Relaxed crystal structures

Sr2CoO2Br2 (I4/mmm), relaxed in r2SCAN+rVV10:
{"group": "I4/mmm", "cell": {"a": 4.061, "c": 16.36}, "sites": [["Sr", "4e", 0, 0, 0.4012], ["Co", "2a", 0, 0, 0], ["O", "4c", 0, 0.5, 0], ["Br", "4e", 0, 0, 0.1772]]}

Sr2CoO4 (I4/mmm), relaxed in r2SCAN+rVV10:
{"group": "I4/mmm", "cell": {"a": 3.764, "c": 12.399}, "sites": [["Sr", "4e", 0, 0, 0.3568], ["Co", "2a", 0, 0, 0], ["O", "4c", 0, 0.5, 0], ["O", "4e", 0, 0, 0.1562]]}

K2CoF4 (I4/mmm), relaxed in r2SCAN+rVV10:
{"group": "I4/mmm", "cell": {"a": 4.033, "c": 12.935}, "sites": [["K", "4e", 0, 0, 0.3558], ["Co", "2a", 0, 0, 0], ["F", "4c", 0, 0.5, 0], ["F", "4e", 0, 0, 0.1558]]}

Ag2NiF4 (I4/mmm), relaxed in r2SCAN+rVV10:
{"group": "I4/mmm", "cell": {"a": 3.894, "c": 12.111}, "sites": [["Ag", "4e", 0, 0, 0.3516], ["Ni", "2a", 0, 0, 0], ["F", "4c", 0, 0.5, 0], ["F", "4e", 0, 0, 0.1639]]}

Na2NiF4 (I4/mmm), relaxed in r2SCAN+rVV10:
{"group": "I4/mmm", "cell": {"a": 3.885, "c": 11.601}, "sites": [["Na", "4e", 0, 0, 0.3565], ["Ni", "2a", 0, 0, 0], ["F", "4c", 0, 0.5, 0], ["F", "4e", 0, 0, 0.1697]]}

Na2Cr2CP2 (I4/mmm), relaxed in r2SCAN+rVV10:
{"group": "I4/mmm", "cell": {"a": 3.926, "c": 14.265}, "sites": [["P", "4e", 0, 0, 0.3886], ["C", "2a", 0, 0, 0], ["Cr", "4c", 0, 0.5, 0], ["Na", "4e", 0, 0, 0.1799]]}

Ca2Cr2Si2C (I4/mmm), relaxed in r2SCAN+rVV10:
{"group": "I4/mmm", "cell": {"a": 4.001, "c": 14.99}, "sites": [["Si", "4e", 0, 0, 0.3905], ["C", "2a", 0, 0, 0], ["Cr", "4c", 0, 0.5, 0], ["Ca", "4e", 0, 0, 0.1692]]}

Cr2Mn2Ge2C (I4/mmm), relaxed in r2SCAN+rVV10:
{"group": "I4/mmm", "cell": {"a": 3.902, "c": 12.877}, "sites": [["Ge", "4e", 0, 0, 0.3619], ["C", "2a", 0, 0, 0], ["Cr", "4c", 0, 0.5, 0], ["Mn", "4e", 0, 0, 0.1661]]}

Cr2Mn2Ge2N (I-4m2), relaxed in r2SCAN+rVV10:
{"group": "I-4m2", "cell": {"a": 3.924, "c": 12.772}, "sites": [["Cr", "4e", 0, 0, 0.2414], ["Mn", "4f", 0, 0.5, 0.0874], ["Ge", "4f", 0, 0.5, 0.6088], ["N", "2c", 0, 0.5, 0.25]]}

Ca2Cr2Si2C (I4/mmm), relaxed in r2SCAN:
{"group": "I4/mmm", "cell": {"a": 4.011, "c": 15.072}, "sites": [["Si", "4e", 0, 0, 0.3909], ["C", "2a", 0, 0, 0], ["Cr", "4c", 0, 0.5, 0], ["Ca", "4e", 0, 0, 0.1685]]}

Ca2Cr2Ge2C (I4/mmm), relaxed in r2SCAN+rVV10:
{"group": "I4/mmm", "cell": {"a": 4.036, "c": 15.082}, "sites": [["Ge", "4e", 0, 0, 0.3852], ["C", "2a", 0, 0, 0], ["Cr", "4c", 0, 0.5, 0], ["Ca", "4e", 0, 0, 0.1687]]}
